Relaxed structures: Pm-3m YMg(100) on Fd-3m MgIn2S4(100)

4 cells of YMg(100) on 1 of MgIn2S4(100), with [001] along [011]; the film is strained by +0.1% and +0.1% in the plane and +0.0% along its normal. The learned potential PET-MAD placed the film on the substrate, for up to three pairs of terminations. DFT then relaxed up to 6 Å on each side of the interface, with the rest of the substrate held and the rest of the film rigid, and the same atoms of each slab alone.

The interface (14 In, 23 Mg, 28 S and 16 Y atoms), relaxed in r2SCAN+rVV10:
81
Lattice="7.6116 0 0 0 7.6116 0 0 0 46.08" pbc="T T F"
S 5.643 0.516 6.539
S 2.024 3.241 6.987
In 3.841 1.773 7.311
Mg 6.57 0.063 8.677
In 1.961 3.844 9.428
S 3.935 5.583 9.43
S 7.596 5.63 9.684
S 3.897 1.944 9.846
S 7.507 2.088 9.791
In 5.653 3.881 10.043
Mg 3.842 7.392 11.085
S 1.859 3.844 12.173
In 0.074 1.936 12.375
In 0.106 5.737 12.368
S 5.882 7.595 12.45
S 1.84 0.024 12.455
S 5.902 3.853 12.519
Mg 3.806 3.806 13.726
S 0 1.8 14.999
S 0 5.811 14.999
In 1.903 0 15.071
In 5.709 0 15.071
S 3.806 1.8 15.144
S 3.806 5.811 15.144
Mg 0 3.806 16.417
S 2.006 0 17.69
S 5.606 0 17.69
In 3.806 1.903 17.762
S 2.006 3.806 17.835
S 5.606 3.806 17.835
In 3.806 5.709 17.762
Mg 0 0 19.108
S 7.609 2.104 20.327
S 3.803 5.559 20.335
In 1.809 3.933 20.449
In 5.796 3.932 20.45
S 3.802 2.104 20.52
S 7.608 5.729 20.74
Mg 3.8 7.523 21.597
In 7.606 1.909 22.943
S 1.936 3.906 23.24
S 5.664 3.905 23.24
S 2.03 0.173 23.287
S 5.57 0.173 23.287
Mg 3.8 2.226 23.318
In 7.605 5.811 23.945
In 3.799 5.759 24.427
S 7.605 1.983 25.702
S 3.799 2.005 25.785
Y 1.886 0.126 26.15
Y 5.713 0.126 26.15
Y 1.873 3.846 26.182
Y 5.725 3.846 26.182
Mg 3.799 5.793 28.143
Mg 7.605 5.801 28.189
Mg 3.8 1.984 28.299
Mg 7.605 1.971 28.28
Y 1.906 0.051 30.098
Y 5.693 0.051 30.098
Y 1.901 3.915 30.092
Y 5.698 3.915 30.092
Mg 3.8 1.982 31.979
Mg 7.605 1.982 31.979
Mg 3.8 5.788 31.979
Mg 7.605 5.788 31.979
Y 1.897 0.079 33.88
Y 5.703 0.079 33.88
Y 1.897 3.885 33.88
Y 5.703 3.885 33.88
Mg 3.801 1.982 35.752
Mg 7.607 1.982 35.752
Mg 3.801 5.787 35.752
Mg 7.607 5.787 35.752
Y 1.895 0.079 37.661
Y 5.7 0.079 37.661
Y 1.895 3.885 37.661
Y 5.7 3.885 37.661
Mg 3.799 1.982 39.602
Mg 7.605 1.982 39.602
Mg 3.799 5.787 39.602
Mg 7.605 5.787 39.602

The strained slab of Pm-3m YMg(100) alone (16 Mg and 16 Y atoms), relaxed in r2SCAN+rVV10:
32
Lattice="7.6116 0 0 0 7.6116 0 0 0 26.88" pbc="T T F"
Y 1.902 0.067 6.817
Y 5.708 0.067 6.817
Y 1.902 3.874 6.817
Y 5.707 3.873 6.818
Mg 0 1.969 8.622
Mg 3.804 1.969 8.622
Mg -0.001 5.776 8.623
Mg 3.805 5.777 8.623
Y 1.902 0.066 10.525
Y 5.708 0.067 10.524
Y 1.903 3.872 10.524
Y 5.708 3.872 10.524
Mg 0 1.969 12.434
Mg 3.806 1.969 12.434
Mg 0 5.774 12.434
Mg 3.806 5.774 12.434
Y 1.903 0.066 14.335
Y 5.709 0.066 14.335
Y 1.903 3.872 14.335
Y 5.709 3.872 14.335
Mg 0.001 1.968 16.207
Mg 3.807 1.968 16.207
Mg 0.001 5.774 16.207
Mg 3.807 5.774 16.207
Y 1.901 0.065 18.116
Y 5.706 0.065 18.116
Y 1.901 3.871 18.116
Y 5.706 3.871 18.116
Mg 0 1.968 20.057
Mg 3.805 1.968 20.057
Mg 0 5.774 20.057
Mg 3.805 5.774 20.057
